Relaxed structures: Mo2Zn9Al3

One point defect at a time was put into Mo2Zn9Al3: Zn vacancy (next to 2 Mo and 8 Zn); Mo vacancy; Al-on-Mo antisite. The perfect cell has 42 atoms. Its lattice was held, and the atoms relaxed.

Mo2Zn9Al3 (P-3m1), relaxed in r2SCAN:
{"group": "P-3m1", "cell": {"a": 5.428, "c": 8.699}, "sites": [["Al", "3f", 0, 0.5, 0.5], ["Mo", "2d", "1/3", "2/3", 0.2596], ["Zn", "3e", 0, 0.5, 0], ["Zn", "6i", 0.1607, 0.3213, 0.7571]]}

Mo2Zn9Al3 (P-3m1), relaxed in PBEsol:
{"group": "P-3m1", "cell": {"a": 5.406, "c": 8.656}, "sites": [["Al", "3f", 0, 0.5, 0.5], ["Mo", "2d", "1/3", "2/3", 0.741], ["Zn", "3e", 0, 0.5, 0], ["Zn", "6i", 0.1605, 0.3209, 0.2424]]}

Mo2Zn9Al3 (P-3m1), relaxed in r2SCAN+rVV10:
{"group": "P-3m1", "cell": {"a": 5.41, "c": 8.673}, "sites": [["Al", "3f", 0, 0.5, 0.5], ["Mo", "2d", "1/3", "2/3", 0.2592], ["Zn", "3e", 0, 0.5, 0], ["Zn", "6i", 0.1606, 0.3212, 0.7575]]}

A neutral Zn vacancy (next to 2 Mo and 8 Zn) in Mo2Zn9Al3 (P-3m1), 42-atom cell, relaxed in r2SCAN:
{"group": "C2/m", "cell": {"a": 9.401, "b": 16.283, "c": 8.699, "beta": 90.0}, "sites": [["Al", "2d", 0, 0.5, 0.5], ["Al", "4f", 0.25, 0.25, 0.5], ["Al", "4h", 0, 0.1698, 0.5], ["Al", "8j", 0.2473, 0.0833, 0.494], ["Mo", "4i", 0.1749, 0.5, 0.2711], ["Mo", "8j", 0.1687, 0.1668, 0.2572], ["Zn", "4e", 0.25, 0.25, 0], ["Zn", "4g", 0, 0.1652, 0], ["Zn", "4i", 0.1683, 0, 0.2337], ["Zn", "8j", 0.0728, 0.4171, 0.77], ["Zn", "8j", 0.0749, 0.08, 0.7522], ["Zn", "8j", 0.0787, 0.2546, 0.7569], ["Zn", "8j", 0.1631, 0.3345, 0.2452], ["Zn", "8j", 0.2419, 0.4189, 0.0071]]}

A neutral Zn vacancy (next to 2 Mo and 8 Zn) in Mo2Zn9Al3 (P-3m1), 42-atom cell, relaxed in PBEsol:
{"group": "C2/m", "cell": {"a": 9.363, "b": 16.217, "c": 8.656, "beta": 90.0}, "sites": [["Al", "2c", 0, 0, 0.5], ["Al", "4f", 0.25, 0.25, 0.5], ["Al", "4h", 0, 0.3305, 0.5], ["Al", "8j", 0.248, 0.4167, 0.5062], ["Mo", "4i", 0.1747, 0, 0.7301], ["Mo", "8j", 0.1687, 0.3332, 0.7435], ["Zn", "4e", 0.25, 0.25, 0], ["Zn", "4g", 0, 0.3348, 0], ["Zn", "4i", 0.1673, 0.5, 0.7663], ["Zn", "8j", 0.0726, 0.0828, 0.2286], ["Zn", "8j", 0.0753, 0.42, 0.247], ["Zn", "8j", 0.0785, 0.2453, 0.2424], ["Zn", "8j", 0.163, 0.1657, 0.755], ["Zn", "8j", 0.2422, 0.0813, 0.9932]]}

A neutral Zn vacancy (next to 2 Mo and 8 Zn) in Mo2Zn9Al3 (P-3m1), 42-atom cell, relaxed in r2SCAN+rVV10:
{"group": "C2/m", "cell": {"a": 9.37, "b": 16.229, "c": 8.673, "beta": 90.0}, "sites": [["Al", "2d", 0, 0.5, 0.5], ["Al", "4f", 0.25, 0.25, 0.5], ["Al", "4h", 0, 0.1698, 0.5], ["Al", "8j", 0.2475, 0.0833, 0.494], ["Mo", "4i", 0.1748, 0.5, 0.2704], ["Mo", "8j", 0.1688, 0.1668, 0.2567], ["Zn", "4e", 0.25, 0.25, 0], ["Zn", "4g", 0, 0.1651, 0], ["Zn", "4i", 0.1681, 0, 0.2334], ["Zn", "8j", 0.0727, 0.4171, 0.771], ["Zn", "8j", 0.075, 0.08, 0.7527], ["Zn", "8j", 0.0786, 0.2546, 0.7574], ["Zn", "8j", 0.1631, 0.3344, 0.245], ["Zn", "8j", 0.2419, 0.4188, 0.007]]}

A neutral Mo vacancy in Mo2Zn9Al3 (P-3m1), 42-atom cell, relaxed in r2SCAN:
{"group": "P31m", "cell": {"a": 9.401, "c": 8.699}, "sites": [["Al", "3c", 0, 0.839, 0.4944], ["Al", "6d", 0.1684, 0.6764, 0.4972], ["Mo", "2b", "1/3", "2/3", 0.2612], ["Mo", "3c", 0, 0.6637, 0.7405], ["Zn", "3c", 0, 0.1732, 0.755], ["Zn", "3c", 0, 0.4851, 0.2457], ["Zn", "3c", 0, 0.8361, 0.001], ["Zn", "6d", 0.1605, 0.4946, 0.7567], ["Zn", "6d", 0.1614, 0.3258, 0.2449], ["Zn", "6d", 0.1683, 0.6727, 0.0028]]}

A neutral Mo vacancy in Mo2Zn9Al3 (P-3m1), 42-atom cell, relaxed in PBEsol:
{"group": "P31m", "cell": {"a": 9.363, "c": 8.656}, "sites": [["Al", "3c", 0, 0.839, 0.4942], ["Al", "6d", 0.1685, 0.6761, 0.4974], ["Mo", "2b", "1/3", "2/3", 0.2604], ["Mo", "3c", 0, 0.6642, 0.7412], ["Zn", "3c", 0, 0.1734, 0.7557], ["Zn", "3c", 0, 0.4856, 0.245], ["Zn", "3c", 0, 0.8362, 0.0011], ["Zn", "6d", 0.1603, 0.4945, 0.7572], ["Zn", "6d", 0.1611, 0.3263, 0.2443], ["Zn", "6d", 0.1681, 0.6721, 0.0026]]}

A neutral Mo vacancy in Mo2Zn9Al3 (P-3m1), 42-atom cell, relaxed in r2SCAN+rVV10:
{"group": "P31m", "cell": {"a": 9.37, "c": 8.673}, "sites": [["Al", "3c", 0, 0.839, 0.4942], ["Al", "6d", 0.1686, 0.6766, 0.4972], ["Mo", "2b", "1/3", "2/3", 0.2607], ["Mo", "3c", 0, 0.6639, 0.7409], ["Zn", "3c", 0, 0.1733, 0.7556], ["Zn", "3c", 0, 0.4854, 0.2451], ["Zn", "3c", 0, 0.8363, 0.0013], ["Zn", "6d", 0.1604, 0.4946, 0.7571], ["Zn", "6d", 0.1611, 0.3256, 0.2445], ["Zn", "6d", 0.1683, 0.6727, 0.0027]]}

A neutral Al-on-Mo antisite in Mo2Zn9Al3 (P-3m1), 42-atom cell, relaxed in r2SCAN:
{"group": "P31m", "cell": {"a": 9.401, "c": 8.699}, "sites": [["Al", "1a", 0, 0, 0.2351], ["Al", "3c", 0, 0.8366, 0.4991], ["Al", "6d", 0.1683, 0.6746, 0.499], ["Mo", "2b", "1/3", "2/3", 0.2622], ["Mo", "3c", 0, 0.664, 0.7414], ["Zn", "3c", 0, 0.1755, 0.7536], ["Zn", "3c", 0, 0.4878, 0.2457], ["Zn", "3c", 0, 0.8322, 0.9936], ["Zn", "6d", 0.1608, 0.4955, 0.7579], ["Zn", "6d", 0.1629, 0.3315, 0.2463], ["Zn", "6d", 0.1681, 0.6714, 0.0035]]}

A neutral Al-on-Mo antisite in Mo2Zn9Al3 (P-3m1), 42-atom cell, relaxed in PBEsol:
{"group": "P31m", "cell": {"a": 9.363, "c": 8.656}, "sites": [["Al", "1a", 0, 0, 0.2344], ["Al", "3c", 0, 0.8365, 0.4998], ["Al", "6d", 0.1683, 0.6739, 0.499], ["Mo", "2b", "1/3", "2/3", 0.2613], ["Mo", "3c", 0, 0.6642, 0.7419], ["Zn", "3c", 0, 0.1756, 0.7548], ["Zn", "3c", 0, 0.488, 0.2449], ["Zn", "3c", 0, 0.8317, 0.9936], ["Zn", "6d", 0.1607, 0.4953, 0.7583], ["Zn", "6d", 0.1627, 0.332, 0.2457], ["Zn", "6d", 0.168, 0.6707, 0.0033]]}

A neutral Al-on-Mo antisite in Mo2Zn9Al3 (P-3m1), 42-atom cell, relaxed in r2SCAN+rVV10:
{"group": "P31m", "cell": {"a": 9.37, "c": 8.673}, "sites": [["Al", "1a", 0, 0, 0.2353], ["Al", "3c", 0, 0.8366, 0.4992], ["Al", "6d", 0.1684, 0.6746, 0.4989], ["Mo", "2b", "1/3", "2/3", 0.2617], ["Mo", "3c", 0, 0.6641, 0.7418], ["Zn", "3c", 0, 0.1754, 0.7542], ["Zn", "3c", 0, 0.4878, 0.2451], ["Zn", "3c", 0, 0.8323, 0.9939], ["Zn", "6d", 0.1608, 0.4955, 0.7583], ["Zn", "6d", 0.1628, 0.3315, 0.2459], ["Zn", "6d", 0.1681, 0.6714, 0.0034]]}
